Relaxed point defects in ZnBe3Te4 (P63mc)

Each is one defect in a periodic cell, named by the atoms that it adds and removes. Nearby atoms may have rearranged, and its site needn't be the most stable one. Unless it was free, the lattice is the bulk crystal's, which may come from another functional.

One interstitial H atom (Be18HTe24Zn6, charge +1), loosely relaxed in r2SCAN:
49
Lattice="8.1381 0 -6.7129 -4.069 7.0478 -6.7129 4.069 7.0478 6.7129" pbc="T T T"
Be 6.009 5.883 -10.092
Be 4.029 9.245 -10.009
Te 2.097 5.919 -7.592
Te 5.94 5.96 -7.614
Te 4.058 9.282 -7.563
Zn -0.013 4.697 -6.697
Be 4.035 4.711 -6.703
Be -2.045 8.201 -6.702
Be 2.041 8.195 -6.695
Be 6.088 8.227 -6.683
Be 8.13 11.778 -6.699
Zn 4.048 11.732 -6.644
H 8.039 4.601 -5.48
Te 6.136 1.103 -4.227
Te 4.027 4.774 -4.246
Te -2.146 8.167 -4.247
Te 2.083 8.16 -4.242
Te 5.982 8.165 -4.229
Te 8.088 11.828 -4.242
Te -0.045 4.681 -4.059
Te 4.026 11.728 -4.042
Te 8.083 4.668 -3.788
Be 2.035 5.884 -3.378
Zn 4.018 2.334 -3.31
Be 5.949 5.919 -3.301
Zn -0.031 9.372 -3.309
Be 4.025 9.351 -3.34
Zn 8.093 9.389 -3.314
Be 6.084 12.908 -3.34
Te -0.017 2.172 -0.907
Te 6.001 5.927 -0.851
Te 10.231 5.914 -0.863
Te 2.172 5.957 -0.908
Te 4.057 9.299 -0.876
Te 1.938 12.968 -0.872
Te 4.06 2.345 -0.698
Zn -0.007 4.699 -0.682
Te -0.014 9.404 -0.696
Te 8.125 9.396 -0.7
Be 4.07 4.702 0.026
Be 2.041 8.232 0.009
Be 6.068 8.22 0.017
Be 10.16 8.201 0.027
Te 4.034 4.773 2.484
Te 5.99 8.149 2.469
Te 2.068 8.157 2.464
Be 4.035 9.318 3.331
Be 2.095 5.913 3.398
Be 6.041 5.871 3.375

One interstitial H atom (Be18HTe24Zn6, charge -1), loosely relaxed in r2SCAN:
49
Lattice="8.1381 0 -6.7129 -4.069 7.0478 -6.7129 4.069 7.0478 6.7129" pbc="T T T"
H 3.97 7.001 -12.63
Be 6.024 5.889 -10.063
Be 4.062 9.331 -10.068
Be 2.041 5.881 -10.009
Te 2.067 5.93 -7.571
Te 5.989 5.903 -7.605
Te 4.107 9.266 -7.606
Be 4.013 4.711 -6.756
Zn 8.113 4.693 -6.711
Be 2.097 8.207 -6.716
Be 6.151 8.182 -6.74
Zn 4.015 11.706 -6.681
Be 6.921 0.65 -6.451
Be 8.09 12.74 -6.438
Te 4.031 4.801 -4.272
Te -2.105 8.177 -4.278
Te 2.091 8.159 -4.255
Te 5.995 8.155 -4.266
Te 6.157 1.105 -4.194
Te 8.092 11.824 -4.195
Te -0.049 4.687 -4.069
Te 8.101 4.67 -4.091
Te 4.046 11.735 -4.076
Zn 4.03 2.36 -3.374
Be 2.027 5.869 -3.367
Be 6.044 5.879 -3.37
Be 4.041 9.343 -3.37
Zn -0.022 9.36 -3.263
Zn 8.094 9.359 -3.291
Te 10.147 5.856 -1.001
Te 0.104 2.269 -0.95
Te 2.116 5.888 -0.905
Te 6.014 5.955 -0.904
Te 4.022 9.28 -0.912
Te 2.019 13.063 -0.938
Te 4.17 2.403 -0.747
Te 0.016 9.357 -0.699
Te 8.104 9.441 -0.717
Be 2.149 1.245 -0.059
Be 6.089 8.279 -0.062
Be 4.091 4.753 -0.018
Be 2.009 8.17 -0.038
Zn 4.03 11.712 0.029
Te 4.059 4.768 2.446
Te 2.081 8.152 2.441
Te 5.997 8.171 2.417
Be 2.041 5.868 3.282
Be 6.049 5.891 3.322
Be 4.043 9.338 3.312

One interstitial H atom (Be18HTe24Zn6, charge -3), loosely relaxed in r2SCAN:
49
Lattice="8.1381 0 -6.7129 -4.069 7.0478 -6.7129 4.069 7.0478 6.7129" pbc="T T T"
Be 6.014 5.848 -10.027
Be 2.045 5.851 -10.041
Be 3.985 9.274 -9.968
Te 2.153 5.907 -7.576
Te 6.038 5.896 -7.591
Te 4.073 9.267 -7.519
Be 6.225 1.144 -6.674
Zn 0.007 4.711 -6.665
Be 4.136 4.714 -6.719
Be 2.076 8.197 -6.691
Be 6.082 8.162 -6.686
Zn 4.158 11.787 -6.714
Be 8.109 11.785 -6.685
Te 4.077 4.761 -4.275
Te 2.105 8.2 -4.26
Te 6.162 1.067 -4.211
Te -2.207 8.122 -4.223
Te 6.015 8.123 -4.213
Te 8.116 11.813 -4.211
Te 0.02 4.733 -4.034
Te 4.065 11.724 -4.048
Te 7.958 4.538 -3.871
Be 2.156 5.945 -3.429
Zn -0.082 9.426 -3.358
Zn 4.049 2.313 -3.287
Be 0.005 2.361 -3.296
Be 6.015 5.833 -3.3
Be 4.051 9.314 -3.349
Zn 8.151 9.36 -3.323
Be 1.993 12.911 -3.334
Te 2.296 6.022 -1.056
Te 6.063 5.95 -0.852
Te 10.309 5.954 -0.899
Te 4.099 9.321 -0.902
Te 1.929 12.962 -0.873
Te 0.027 2.325 -0.847
Te 4.071 2.342 -0.655
Te -0.027 9.395 -0.678
Te 8.176 9.378 -0.68
Be 1.963 1.154 0.016
Be 4.139 4.799 -0.009
Be 6.075 8.217 0.031
Be 2.084 8.266 -0.03
Zn 0.194 4.866 0.176
H 1.65 5.795 1.357
Te 4.118 4.84 2.422
Te 2.17 8.289 2.443
Te 5.994 8.16 2.497
Be 1.932 5.86 2.665

One interstitial H atom (Be18HTe24Zn6, charge -2, atomic moments summing to 0.4 μB), loosely relaxed in r2SCAN:
49
Lattice="8.1381 0 -6.7129 -4.069 7.0478 -6.7129 4.069 7.0478 6.7129" pbc="T T T"
H 3.982 6.995 -12.62
Be 6.054 5.889 -10.067
Be 4.03 9.337 -10.059
Be 2.054 5.9 -10.023
Te 2.092 5.948 -7.575
Te 5.998 5.914 -7.615
Te 4.109 9.263 -7.61
Be 4.029 4.722 -6.759
Zn 8.087 4.676 -6.705
Be 2.102 8.215 -6.709
Be 6.151 8.191 -6.739
Zn 4.019 11.708 -6.667
Be 6.944 0.64 -6.445
Be 8.091 12.731 -6.443
Te 4.041 4.809 -4.284
Te 5.997 8.145 -4.264
Te -2.114 8.179 -4.274
Te 6.15 1.125 -4.206
Te 2.108 8.169 -4.247
Te 8.115 11.833 -4.188
Te -0.032 4.693 -4.07
Te 8.099 4.667 -4.087
Te 4.055 11.737 -4.044
Zn 3.988 2.356 -3.376
Be 2.036 5.87 -3.374
Be 6.036 5.855 -3.368
Be 4.061 9.342 -3.369
Zn -0.024 9.355 -3.265
Zn 8.094 9.365 -3.291
Te 10.155 5.869 -1.002
Te 1.998 13.062 -0.951
Te 0.097 2.266 -0.946
Te 2.105 5.876 -0.902
Te 5.994 5.938 -0.913
Te 4.025 9.269 -0.916
Te 4.168 2.398 -0.724
Te 0.021 9.361 -0.695
Te 8.092 9.438 -0.712
Be 2.148 1.237 -0.057
Be 6.066 8.256 -0.067
Be 4.084 4.742 -0.012
Be 2.021 8.166 -0.039
Zn 4.04 11.726 0
Te 2.089 8.16 2.439
Te 5.951 8.153 2.391
Te 4.055 4.764 2.452
Be 2.062 5.885 3.288
Be 6.019 5.903 3.316
Be 4.037 9.338 3.316

One interstitial H atom (Be18HTe24Zn6, atomic moments summing to 0.6 μB), loosely relaxed in r2SCAN:
49
Lattice="8.1381 0 -6.7129 -4.069 7.0478 -6.7129 4.069 7.0478 6.7129" pbc="T T T"
Be 6.016 5.893 -10.119
Be 4.036 9.3 -9.981
Te 5.954 5.949 -7.675
Te 2.094 5.912 -7.604
Te 4.057 9.256 -7.525
Be 6.127 1.178 -6.684
Be 4.061 4.724 -6.734
Be 2.033 8.187 -6.693
Be 6.079 8.181 -6.681
Zn 4.049 11.743 -6.691
Be 8.138 11.77 -6.695
H 8.054 4.655 -5.549
Te 4.051 4.782 -4.267
Te -2.166 8.178 -4.267
Te 6.158 1.122 -4.221
Te 5.997 8.142 -4.221
Te 2.075 8.158 -4.244
Te 8.089 11.826 -4.245
Te -0.043 4.677 -4.091
Te 4.024 11.724 -4.059
Te 8.097 4.677 -3.606
Be 2.044 5.87 -3.402
Be 4.036 9.342 -3.353
Be 6.079 12.92 -3.354
Zn 4.027 2.345 -3.324
Be 5.995 5.888 -3.27
Be 10.19 5.889 -3.268
Zn -0.048 9.375 -3.321
Zn 8.116 9.378 -3.329
Te -0.015 2.177 -0.967
Te 2.145 5.943 -0.96
Te 4.053 9.297 -0.887
Te 1.935 12.969 -0.888
Te 5.964 5.937 -0.815
Te 10.262 5.937 -0.813
Te 4.056 2.357 -0.706
Te -0.025 9.391 -0.705
Te 8.13 9.393 -0.712
Zn -0.015 4.683 -0.411
Be 1.999 1.166 -0.017
Be 4.024 4.728 0.031
Be 2.038 8.198 -0.018
Be 6.065 8.224 0.019
Zn 4.051 11.744 0.011
Te 2.069 8.124 2.446
Te 4.011 4.783 2.493
Te 5.994 8.157 2.465
Be 4.02 9.315 3.305
Be 6.037 5.867 3.36
